Relaxed structures from a DFT study of Fe on Al's site at the threading screw (c-type) dislocation in AlN (P63mc)

They can include metastable forms and reference structures, such as a clean host or a free molecule. Learned potentials proposed many of the starting structures, and made any amorphous part.

The defect in the dipole's cell (Al335FeN336, net moment 3 μB), relaxed in r2SCAN:
672
Lattice="17.0646 -18.8737 2.4891 20.2065 18.8737 -2.4891 0 0 9.9566" pbc="T T T"
N 26.644 11.682 -1.416
N 17.378 11.672 -1.339
N 15.845 14.327 -1.336
N 20.46 11.69 -1.212
N 23.553 11.693 -1.237
N 18.915 14.4 -1.118
N 22.007 14.403 -1.06
Al 14.231 9.89 -1.026
Al 26.671 9.88 -0.868
Al 15.802 7.223 -0.824
Al 17.352 9.884 -0.769
Al 15.797 12.541 -0.835
N 20.454 17.108 -0.817
Al 25.117 7.189 -0.734
Al 20.454 9.887 -0.656
Al 23.561 9.887 -0.688
Al 25.118 12.578 -0.677
Al 17.349 4.504 -0.552
Al 18.901 7.19 -0.645
Al 22.009 7.188 -0.615
Al 18.9 12.582 -0.634
Al 22.007 12.584 -0.58
Al 20.456 4.496 -0.457
Al 23.575 4.49 -0.505
Al 17.343 15.266 -0.541
Al 20.452 15.277 -0.406
Al 18.907 1.808 -0.222
Al 22.021 1.805 -0.205
N 4.914 4.508 -0.116
N 31.234 1.857 -0.011
Al 23.531 -0.884 0.131
Al 1.802 0.886 0.071
Al 4.897 0.884 0.08
Al 35.963 0.886 0.101
N 7.981 4.617 0.091
Al 14.122 -0.923 0.202
Al 7.94 0.929 0.245
Al 32.802 0.905 0.208
N 9.334 2.076 0.169
N 32.83 4.51 0.21
Al 26.574 -0.919 0.328
N 9.599 7.209 0.4
Al 15.771 -3.58 0.498
Al 25.083 -3.592 0.541
Al 6.454 3.598 0.474
N 11.156 9.895 0.543
N 11.068 -4.502 0.601
N 11.16 4.505 0.586
N 29.793 -4.497 0.665
Al 11.064 1.5 0.671
N 29.735 4.488 0.716
Al 12.668 -3.529 0.826
Al 29.707 -1.468 0.761
Al 7.98 6.351 0.804
N 12.711 7.207 0.759
Al 26.604 -6.339 0.897
Al 31.328 3.496 0.916
Al 9.448 3.773 0.878
N 28.194 7.185 0.894
N 14.259 9.903 0.876
Al 28.082 -3.759 0.959
N 12.874 1.962 1.039
N 26.635 9.874 1.031
N 7.978 -4.487 1.054
N 31.52 -1.951 1.087
N 14.283 4.555 1.098
N 15.818 7.212 1.077
N 17.361 9.903 1.13
N 15.803 12.61 1.06
Al 11.133 -6.285 1.181
N 9.562 -1.737 1.219
N 26.635 4.475 1.15
Al 11.119 6.306 1.165
N 25.088 7.182 1.162
N 20.451 9.895 1.245
N 23.543 9.894 1.212
N 25.091 12.595 1.225
Al 9.574 -8.99 1.325
Al 29.742 -6.293 1.266
N 4.901 -4.476 1.341
N 28.261 1.704 1.322
N 17.348 4.474 1.348
Al 29.786 6.273 1.298
N 18.903 7.183 1.255
N 21.998 7.182 1.287
Al 12.673 9.001 1.316
N 18.904 12.61 1.265
N 21.997 12.602 1.32
N 20.447 4.472 1.444
N 23.551 4.47 1.398
N 17.345 15.318 1.351
Al 9.566 -3.619 1.51
N 6.429 -1.775 1.522
Al 28.224 8.977 1.474
Al 14.22 11.695 1.468
N 20.446 15.306 1.492
Al 8.017 -6.301 1.552
Al 31.333 -3.672 1.62
N 34.42 -1.761 1.593
N 15.772 1.748 1.584
N 25.097 1.766 1.6
Al 28.221 3.589 1.599
Al 12.705 3.682 1.558
Al 14.237 6.346 1.575
Al 15.787 9.009 1.618
N 3.35 -1.769 1.657
N 18.885 1.768 1.678
N 21.996 1.768 1.695
Al 26.668 6.289 1.653
Al 25.106 8.98 1.724
Al 26.652 11.65 1.667
Al 17.335 11.695 1.739
Al 15.753 14.404 1.717
Al 17.335 6.297 1.815
Al 18.893 8.991 1.798
Al 22.001 8.988 1.836
Al 23.553 11.683 1.84
Al 6.468 -3.609 1.911
Al 15.774 3.607 1.917
Al 20.446 6.292 1.918
Al 23.556 6.289 1.872
Al 20.444 11.688 1.864
N 17.306 -0.931 1.997
N 20.429 -0.925 1.993
N 23.536 -0.932 2.035
N 1.8 0.927 1.973
N 4.901 0.931 1.986
N 35.962 0.935 1.997
Al 25.116 3.601 1.986
Al 18.877 14.388 1.959
Al 21.997 14.38 2.016
Al 3.357 -3.6 2.066
N 14.097 -0.977 2.122
N 7.944 0.941 2.109
N 32.84 0.921 2.085
Al 18.887 3.6 2.082
Al 22 3.598 2.103
Al 32.799 -0.955 2.207
Al 7.883 -0.886 2.218
N 26.585 -0.94 2.192
Al 10.673 -0.719 2.2
Al 14.139 0.946 2.19
N 18.868 -14.375 2.319
N 18.874 -3.611 2.266
N 21.989 -3.612 2.289
Al 4.892 -0.91 2.327
Al 35.956 -0.906 2.343
Al 29.489 0.796 2.326
Al 17.32 0.91 2.342
Al 26.583 0.889 2.295
Al 20.43 17.073 2.253
N 15.745 -14.373 2.409
N 20.431 -6.294 2.444
N 15.754 -3.618 2.393
N 25.101 -3.618 2.445
Al 1.798 -0.908 2.359
Al 20.437 0.909 2.38
Al 23.544 0.908 2.377
N 10.972 0.998 2.431
N 6.473 3.623 2.38
N 17.314 -11.687 2.508
N 20.426 -11.678 2.48
N 18.874 -8.989 2.519
N 17.319 -6.299 2.495
N 23.546 -6.3 2.543
N 29.644 -0.977 2.546
N 23.523 -11.645 2.602
N 15.766 -9.002 2.632
N 21.981 -8.977 2.554
N 14.199 -11.677 2.691
N 25.101 -8.992 2.736
N 14.209 -6.339 2.693
N 12.639 -3.682 2.731
Al 15.744 -1.768 2.732
Al 18.873 -1.781 2.673
Al 21.983 -1.781 2.696
Al 3.352 1.783 2.662
Al 34.399 1.763 2.744
N 9.553 3.698 2.737
N 8.025 6.329 2.704
Al 20.421 -15.294 2.844
N 26.649 -6.318 2.796
N 28.182 -3.681 2.817
Al 25.069 -1.782 2.833
Al 6.434 1.787 2.767
N 31.275 3.677 2.848
Al 17.317 -15.295 2.858
N 12.642 -8.993 2.889
Al 20.431 -4.477 2.921
Al 14.212 -15.299 3.019
Al 18.876 -12.597 3.025
N 11.078 -11.68 3.004
Al 17.33 -4.479 2.971
Al 23.533 -4.482 3.011
Al 9.492 1.852 3.041
Al 4.907 4.487 2.96
Al 15.774 -12.597 3.127
Al 21.971 -12.586 3.075
Al 17.334 -9.899 3.142
Al 20.428 -9.886 3.106
Al 18.882 -7.184 3.073
Al 21.977 -7.176 3.102
N 11.085 -6.303 3.082
Al 28.129 -1.826 3.115
N 11.16 6.281 3.066
Al 23.515 -9.868 3.223
N 9.535 -8.991 3.224
Al 15.791 -7.205 3.195
N 29.778 -6.272 3.167
Al 14.244 -4.539 3.179
Al 7.977 4.525 3.223
N 29.732 6.293 3.199
N 12.711 8.978 3.216
Al 14.23 -9.892 3.325
Al 25.072 -7.194 3.284
Al 26.606 -4.511 3.3
Al 12.728 -1.958 3.317
Fe 31.413 1.86 3.302
Al 32.897 4.522 3.255
Al 12.672 -12.59 3.381
N 9.424 -3.725 3.38
N 28.191 8.987 3.374
N 14.263 11.683 3.365
Al 26.634 -9.874 3.474
Al 12.68 -7.203 3.479
N 7.957 -6.331 3.453
N 31.288 -3.507 3.515
N 12.673 3.526 3.456
N 28.07 3.694 3.476
N 14.251 6.276 3.469
Al 9.567 7.197 3.47
N 15.809 8.982 3.516
Al 11.124 -9.898 3.629
Al 28.187 -7.182 3.584
N 26.611 6.324 3.555
N 25.081 8.993 3.624
Al 11.126 9.895 3.623
N 17.363 11.688 3.635
N 26.635 11.669 3.568
N 15.825 14.402 3.6
Al 11.101 -4.513 3.667
Al 11.075 4.5 3.684
N 17.349 6.271 3.713
N 18.905 8.979 3.697
N 21.997 8.984 3.738
N 23.547 11.699 3.741
Al 9.567 -7.21 3.84
Al 29.7 -4.484 3.763
N 6.427 -3.577 3.821
N 10.964 -1.374 3.798
N 15.789 3.564 3.808
Al 29.729 4.501 3.772
N 20.445 6.274 3.818
N 23.536 6.277 3.774
Al 12.664 7.195 3.848
N 20.454 11.694 3.766
N 25.073 3.573 3.896
N 18.905 14.404 3.862
N 22.006 14.406 3.918
N 3.337 -3.572 3.966
N 29.582 1.296 4.034
N 18.888 3.573 3.98
N 21.984 3.572 4.002
Al 28.215 7.202 3.964
Al 14.227 9.891 3.954
N 7.902 -0.869 4.066
N 32.744 -0.856 4.13
N 14.13 0.867 4.104
Al 26.662 9.876 4.114
Al 15.786 12.587 4.118
Al 7.966 -4.595 4.17
Al 9.286 -2.055 4.203
N 4.877 -0.877 4.226
N 35.936 -0.871 4.238
N 17.312 0.877 4.235
N 26.545 0.861 4.153
Al 14.2 4.49 4.151
Al 15.777 7.195 4.153
Al 25.091 7.215 4.244
Al 17.338 9.888 4.203
N 20.46 17.109 4.155
Al 31.02 -1.708 4.253
N 1.786 -0.877 4.258
N 20.429 0.88 4.278
N 23.518 0.874 4.276
Al 12.467 1.769 4.262
Al 27.916 2.042 4.334
Al 26.61 4.584 4.26
Al 18.886 7.19 4.33
Al 20.445 9.889 4.322
Al 23.552 9.896 4.29
Al 18.894 12.585 4.343
Al 25.116 12.582 4.301
Al 4.898 -4.503 4.419
Al 17.316 4.495 4.423
Al 21.995 7.194 4.364
Al 22.004 12.587 4.398
Al 17.338 15.275 4.437
Al 20.435 4.497 4.52
Al 23.54 4.5 4.477
N 15.809 -1.824 4.628
N 18.899 -1.81 4.572
N 22.013 -1.81 4.598
Al 34.336 -1.796 4.622
N 3.375 1.81 4.563
Al 15.712 1.803 4.603
N 34.427 1.824 4.647
Al 20.453 15.279 4.568
N 20.426 -15.261 4.745
Al 3.34 -1.806 4.74
Al 6.429 -1.808 4.658
N 25.15 -1.81 4.735
N 6.515 1.809 4.669
Al 18.866 1.807 4.747
Al 25.064 1.802 4.726
N 17.313 -15.259 4.758
N 20.447 -4.497 4.822
Al 21.979 1.806 4.776
N 14.195 -15.257 4.916
N 18.878 -12.577 4.925
N 17.335 -4.507 4.871
N 23.57 -4.499 4.915
N 9.696 1.858 4.898
N 4.937 4.499 4.863
N 15.761 -12.575 5.027
N 21.987 -12.569 4.976
N 17.33 -9.896 5.042
N 20.437 -9.882 5.007
N 18.887 -7.194 4.974
N 21.999 -7.185 5.004
N 28.33 -1.854 4.977
N 23.545 -9.873 5.122
N 15.79 -7.228 5.094
N 14.269 -4.615 5.075
Al 17.352 -0.882 5.069
Al 20.45 -0.884 5.07
Al 23.564 -0.882 5.122
Al 1.814 0.886 5.05
Al 4.931 0.881 5.069
Al 35.981 0.885 5.072
N 8.057 4.516 5.113
N 32.895 4.603 5.149
Al 17.313 -17.09 5.157
N 14.21 -9.881 5.224
N 25.113 -7.199 5.181
N 26.688 -4.514 5.192
N 12.914 -2.074 5.151
Al 14.309 -0.927 5.228
Al 26.758 -0.918 5.249
Al 8.126 0.923 5.174
Al 32.92 0.898 5.185
N 31.455 2.043 5.235
N 12.651 -12.548 5.274
Al 18.894 -3.578 5.345
Al 18.874 -14.394 5.397
N 26.67 -9.885 5.373
N 12.65 -7.208 5.382
Al 21.998 -3.578 5.366
N 9.612 7.196 5.369
Al 15.771 -14.397 5.485
N 11.091 -9.894 5.53
N 28.238 -7.196 5.483
Al 20.438 -6.276 5.522
Al 15.795 -3.596 5.459
Al 25.105 -3.578 5.534
Al 6.477 3.581 5.468
N 11.159 9.886 5.523
Al 17.333 -11.698 5.586
Al 20.427 -11.687 5.558
Al 18.885 -8.986 5.596
Al 21.979 -8.974 5.634
Al 17.343 -6.287 5.569
Al 23.541 -6.277 5.624
N 11.089 -4.503 5.567
Al 11.184 -1.499 5.65
N 11.18 4.501 5.577
Al 23.515 -11.668 5.689
Al 15.797 -9.004 5.712
N 9.538 -7.202 5.741
N 29.806 -4.494 5.658
N 29.706 4.511 5.669
N 12.707 7.192 5.745
Al 14.235 -11.679 5.762
Al 25.083 -8.984 5.815
Al 14.269 -6.349 5.786
Al 29.735 1.496 5.842
Al 9.58 3.528 5.8
Al 8.019 6.295 5.775
Al 26.643 -6.289 5.868
Al 12.801 -3.771 5.86
Al 28.206 -3.522 5.88
Al 31.413 3.786 5.93
N 28.183 7.211 5.866
N 14.262 9.884 5.852
Al 12.679 -8.998 5.966
N 9.374 -1.96 6.015
N 14.27 4.486 6.034
N 15.812 7.189 6.049
N 26.643 9.901 6.014
N 15.844 12.548 6.019
Al 11.123 -11.688 6.088
Al 11.13 -6.303 6.146
N 7.965 -4.551 6.074
N 25.076 7.214 6.145
N 17.369 9.877 6.103
N 31.296 -1.695 6.24
N 12.685 1.737 6.2
N 27.953 1.98 6.158
N 26.596 4.563 6.165
Al 11.116 6.285 6.155
N 18.904 7.178 6.232
N 20.455 9.892 6.223
N 23.543 9.906 6.191
N 18.916 12.598 6.245
N 25.104 12.608 6.201
Al 9.574 -8.995 6.3
Al 29.739 -6.274 6.257
N 4.899 -4.47 6.319
N 17.347 4.476 6.326
Al 29.772 6.307 6.266
N 21.996 7.185 6.266
Al 12.675 8.989 6.294
N 22.006 12.605 6.298
N 17.381 15.303 6.346
N 20.447 4.472 6.422
N 23.541 4.474 6.377
Al 14.238 11.674 6.434
Al 9.544 -3.68 6.536
Al 31.303 -3.589 6.535
N 34.437 -1.762 6.525
N 15.819 1.775 6.507
Al 12.682 3.619 6.489
Al 14.231 6.301 6.528
Al 28.227 8.999 6.454
N 20.47 15.305 6.468
Al 8.011 -6.341 6.554
N 3.363 -1.765 6.641
N 6.476 -1.746 6.554
N 25.095 1.748 6.625
N 18.898 1.77 6.65
Al 15.788 8.99 6.591
Al 26.676 11.687 6.645
N 21.999 1.766 6.678
Al 28.162 3.7 6.656
Al 26.652 6.348 6.657
Al 25.107 9.006 6.707
Al 17.36 11.658 6.716
Al 15.842 14.29 6.715
Al 17.337 6.295 6.792
Al 18.9 8.98 6.776
Al 22.005 8.99 6.815
Al 20.457 11.683 6.843
Al 23.565 11.692 6.818
Al 6.474 -3.604 6.891
Al 15.78 3.61 6.895
Al 20.448 6.29 6.896
Al 23.555 6.295 6.851
Al 18.912 14.375 6.939
Al 3.36 -3.597 7.048
N 17.349 -0.93 6.976
N 20.454 -0.925 6.972
N 23.573 -0.931 7.018
N 1.815 0.927 6.95
N 4.941 0.932 6.964
N 35.973 0.936 6.977
Al 25.108 3.604 6.965
Al 22.018 14.381 6.995
N 17.321 -17.061 7.058
N 14.303 -0.941 7.094
N 8.15 0.977 7.094
N 32.885 0.978 7.075
Al 18.891 3.601 7.056
Al 22 3.598 7.084
N 18.889 -3.612 7.246
N 26.777 -0.971 7.172
Al 8.109 -0.944 7.163
Al 32.963 -0.878 7.195
Al 11.58 0.715 7.182
Al 14.368 0.886 7.203
Al 20.476 17.069 7.239
N 18.879 -14.376 7.298
N 22.003 -3.613 7.266
Al 1.812 -0.907 7.337
Al 4.929 -0.908 7.309
Al 35.983 -0.906 7.32
Al 30.192 -0.707 7.266
Al 17.356 0.911 7.316
Al 26.713 0.945 7.262
N 15.762 -14.367 7.386
N 20.439 -6.297 7.423
N 15.777 -3.621 7.366
N 25.121 -3.618 7.43
N 11.274 -1.001 7.413
Al 20.449 0.909 7.359
Al 23.557 0.908 7.366
N 6.493 3.619 7.364
N 17.324 -11.684 7.486
N 20.437 -11.683 7.459
N 18.881 -8.991 7.497
N 21.991 -8.986 7.534
N 17.329 -6.302 7.47
N 23.554 -6.3 7.524
N 23.547 -11.676 7.586
N 15.775 -8.993 7.611
N 29.86 1.009 7.592
Al 3.374 1.783 7.636
N 14.22 -11.648 7.663
N 25.106 -9.001 7.712
N 14.225 -6.326 7.687
N 12.696 -3.698 7.72
Al 18.899 -1.782 7.655
Al 22.005 -1.783 7.672
Al 6.504 1.769 7.702
N 9.61 3.681 7.705
N 8.038 6.338 7.667
Al 17.329 -15.293 7.837
Al 20.435 -15.295 7.822
N 26.663 -6.335 7.759
N 28.234 -3.675 7.787
Al 15.816 -1.785 7.754
Al 25.134 -1.769 7.768
Al 34.441 1.794 7.754
N 31.335 3.702 7.785
N 12.647 -8.983 7.867
Al 17.344 -4.484 7.946
Al 20.442 -4.479 7.899
Al 4.917 4.479 7.941
Al 14.229 -15.28 7.987
Al 18.884 -12.597 8.004
N 11.086 -11.668 7.991
N 11.09 -6.278 8.048
Al 23.545 -4.478 7.993
Al 12.757 -1.852 8.025
Al 15.783 -12.588 8.102
Al 21.982 -12.595 8.056
Al 17.34 -9.896 8.122
Al 20.434 -9.89 8.085
Al 18.889 -7.186 8.051
Al 21.985 -7.181 8.081
Al 31.382 1.868 8.106
N 11.164 6.301 8.057
Al 23.527 -9.887 8.199
N 9.539 -8.971 8.202
Al 15.802 -7.2 8.182
N 29.784 -6.296 8.158
Al 14.273 -4.523 8.206
Al 26.63 -4.534 8.232
Al 8.004 4.537 8.152
N 29.74 6.28 8.166
N 12.713 8.987 8.193
Al 14.241 -9.873 8.306
Al 25.08 -7.201 8.254
Al 9.522 1.958 8.292
Al 32.915 4.521 8.273
N 14.269 11.675 8.336
Al 12.709 -12.532 8.367
Al 26.637 -9.887 8.45
N 7.998 -6.272 8.449
N 31.451 -3.711 8.41
N 9.577 -3.524 8.434
Al 28.147 -1.956 8.38
N 12.825 3.724 8.359
N 14.292 6.33 8.43
N 28.196 8.979 8.354
Al 12.684 -7.191 8.453
N 28.23 3.535 8.547
Al 9.568 7.199 8.454
N 15.821 8.996 8.492
Al 11.126 -9.881 8.609
Al 28.19 -7.192 8.568
Al 11.147 4.513 8.643
N 26.649 6.275 8.552
N 25.095 8.981 8.605
Al 11.123 9.888 8.601
Al 11.174 -4.497 8.664
Al 29.778 -4.501 8.72
N 17.364 6.278 8.695
N 18.915 8.975 8.678
N 22.004 8.98 8.716
Al 9.585 -7.188 8.83
N 6.46 -3.561 8.782
N 11.286 1.373 8.777
N 15.821 3.577 8.805
Al 29.824 4.499 8.774
N 20.458 6.272 8.797
N 23.551 6.269 8.75
Al 12.681 7.208 8.814
N 3.36 -3.57 8.946
N 29.912 -1.378 8.855
N 25.11 3.562 8.856
N 32.979 -0.849 9.049
N 18.912 3.573 8.957
N 22.008 3.571 8.983
Al 28.233 7.189 8.954
Al 8.048 -4.487 9.128
N 8.119 -0.865 9.078
N 14.347 0.868 9.05
Al 31.593 -2.043 9.231
Al 9.782 -1.766 9.236
N 1.821 -0.877 9.236
N 4.937 -0.875 9.202
N 36.004 -0.872 9.218
N 17.372 0.878 9.216
N 26.764 0.869 9.172
Al 12.963 2.056 9.184
Al 26.694 4.485 9.225
Al 14.282 4.595 9.15
N 20.462 0.88 9.258
N 23.58 0.877 9.26
Al 28.454 1.74 9.304
Al 4.931 -4.49 9.395
N 3.353 1.812 9.535
Al 6.537 -1.801 9.574
N 18.872 -1.808 9.555
N 21.988 -1.811 9.571
N 6.44 1.826 9.598
Al 15.819 1.809 9.644
N 34.388 1.815 9.647
N 17.321 -15.258 9.737
N 20.437 -15.261 9.721
Al 3.383 -1.804 9.711
N 15.733 -1.809 9.655
N 25.081 -1.823 9.664
Al 34.454 -1.803 9.654
Al 25.179 1.801 9.654
N 17.311 -4.498 9.849
N 20.432 -4.497 9.8
N 14.209 -15.243 9.888
N 18.879 -12.575 9.904
N 23.547 -4.506 9.893
N 12.552 -1.857 9.882
N 15.765 -12.568 10.003
N 21.99 -12.576 9.956
N 17.323 -9.886 10.022
N 20.433 -9.883 9.986
N 18.876 -7.19 9.953
N 21.988 -7.189 9.98
Al 20.432 -0.884 10.049
Al 17.327 -17.089 10.138
N 23.538 -9.881 10.097
N 15.765 -7.198 10.079
N 26.615 -4.608 10.128
N 14.191 -4.516 10.097
Al 17.316 -0.88 10.059
N 14.208 -9.874 10.205
N 25.089 -7.226 10.153
N 27.978 -2.059 10.218
N 12.664 -12.548 10.266
Al 18.878 -3.577 10.323
Al 21.983 -3.579 10.345
Al 18.88 -14.394 10.375
N 26.667 -9.886 10.352
N 12.636 -7.197 10.351
Al 15.78 -14.388 10.463
Al 20.429 -11.688 10.536
N 11.091 -9.888 10.507
N 28.224 -7.203 10.47
Al 20.43 -6.275 10.5
Al 17.333 -11.691 10.564
Al 18.881 -8.983 10.575
Al 21.975 -8.977 10.61
Al 17.331 -6.278 10.552
Al 23.529 -6.284 10.598
Al 23.518 -11.673 10.659
Al 15.787 -8.986 10.692
N 9.541 -7.194 10.728
Al 14.242 -11.672 10.751
Al 25.072 -8.999 10.792
Al 14.229 -6.295 10.758
Al 12.677 -8.986 10.945
Al 11.128 -11.683 11.063
N 17.308 -17.061 12.036
